Relaxed point defects in Na4Ag2Mg3Li3Te8 (P1)

Each is one defect in a periodic cell, named by the atoms that it adds and removes. Nearby atoms may have rearranged, and its site needn't be the most stable one. Unless it was free, the lattice is the bulk crystal's, which may come from another functional.

One Na vacancy (Ag8Li12Mg12Na15Te32), relaxed in r2SCAN:
79
Lattice="-4.4901 7.9618 7.6665 4.5323 -8.168 7.9039 13.5926 7.8759 15.5011" pbc="T T T"
Li 2.616 0.716 3.246
Mg 2.245 -1.675 4.895
Mg 0.321 2.564 4.978
Te 2.375 0.962 5.922
Na -4.375 7.825 7.751
Na 0.159 -0.26 7.9
Na 4.471 -0.145 8.034
Te 0.985 2.567 9.727
Te 3.826 2.721 9.661
Te -2.225 6.297 9.755
Te 2.261 6.896 9.779
Te 2.336 -1.769 9.887
Te 6.789 -1.252 9.928
Te 5.474 -5.526 10
Ag 0.199 5.13 10.423
Ag 9.057 5.325 10.468
Li 4.379 5.323 10.553
Ag 4.705 -2.932 10.841
Li 6.644 1.303 10.823
Li 2.641 0.668 10.981
Ag 4.419 2.578 12.436
Mg 6.786 6.633 12.474
Mg 2.242 6.718 12.538
Mg 0.313 2.425 12.564
Mg 9.019 2.576 12.592
Mg 2.324 -1.76 12.7
Mg 6.769 -1.401 12.747
Te 4.515 5.306 13.452
Te 9.032 -2.759 13.647
Te 6.703 1.305 13.624
Te 0.097 5.088 13.565
Te 9.064 5.28 13.552
Te 2.219 9.36 13.561
Te 2.379 0.939 13.685
Te 4.622 -2.949 13.812
Na 6.801 3.977 15.54
Na 2.392 4.333 15.471
Na 4.548 7.958 15.54
Na 9.031 -0.137 15.646
Na 9.042 7.837 15.628
Na 11.234 -4.075 15.676
Na 11.309 3.778 15.707
Na 4.494 -0.259 15.789
Te 9.095 10.459 17.291
Te 13.588 2.395 17.395
Te 6.699 6.506 17.478
Te 11.457 6.515 17.52
Te 4.374 10.555 17.467
Te 11.214 -1.535 17.599
Te 8.871 2.494 17.606
Te 3.862 2.563 17.573
Ag 9.079 5.228 18.29
Li 6.836 9.241 18.294
Li 11.336 1.185 18.41
Li 13.558 4.895 18.444
Li 4.453 5.202 18.484
Li 10.989 9.022 18.469
Li 6.655 1.235 18.668
Ag 9.082 10.462 20.124
Ag 13.589 2.383 20.222
Mg 6.773 6.513 20.277
Mg 11.396 6.473 20.321
Ag 4.434 2.498 20.406
Mg 9.044 2.481 20.402
Te 6.779 9.164 21.218
Te 11.493 9.169 21.183
Te 9.046 13.103 21.234
Te 11.295 1.095 21.344
Te 16.007 1.109 21.266
Te 9.079 5.18 21.347
Te 13.535 5.01 21.36
Na 11.191 11.729 23.211
Na 15.701 3.665 23.328
Na 9.06 7.737 23.403
Na 11.329 3.667 23.515
Te 11.485 6.404 25.294
Li 13.62 4.81 26.227
Li 10.984 8.903 26.226
Mg 11.426 6.367 28.09
